Relaxed crystal structures

HfGeS (P4/nmm), relaxed in PBE:
{"group": "P4/nmm", "origin": 2, "cell": {"a": 3.64, "c": 7.975}, "sites": [["Hf", "2c", 0.25, 0.25, 0.2747], ["Ge", "2a", 0.75, 0.25, 0], ["S", "2c", 0.25, 0.25, 0.6196]]}

Hf2CS (P63/mmc), relaxed in PBE:
{"group": "P6_3/mmc", "cell": {"a": 3.383, "c": 12.08}, "sites": [["Hf", "4f", "1/3", "2/3", 0.1], ["S", "2d", "1/3", "2/3", 0.75], ["C", "2a", 0, 0, 0]]}

Hf5C4S (P63/mmc), relaxed in PBE:
{"group": "P6_3/mmc", "cell": {"a": 3.337, "c": 28.124}, "sites": [["Hf", "2a", 0, 0, 0], ["C", "4f", "1/3", "2/3", 0.0475], ["Hf", "4f", "2/3", "1/3", 0.0924], ["C", "4e", 0, 0, 0.1435], ["Hf", "4f", "1/3", "2/3", 0.184], ["S", "2d", "1/3", "2/3", 0.75]]}

HfNiGe (Pnma), relaxed in PBE:
{"group": "Pnma", "cell": {"a": 6.53, "b": 3.876, "c": 7.339}, "sites": [["Hf", "4c", 0.0193, 0.25, 0.689], ["Ni", "4c", 0.14, 0.25, 0.0622], ["Ge", "4c", 0.7652, 0.25, 0.1159]]}

Hf5GeC4 (P63/mmc), relaxed in PBE:
{"group": "P6_3/mmc", "cell": {"a": 3.31, "c": 29.463}, "sites": [["Hf", "2a", 0, 0, 0], ["C", "4f", "1/3", "2/3", 0.0457], ["Hf", "4f", "2/3", "1/3", 0.0889], ["C", "4e", 0, 0, 0.1379], ["Hf", "4f", "1/3", "2/3", 0.1776], ["Ge", "2d", "1/3", "2/3", 0.75]]}
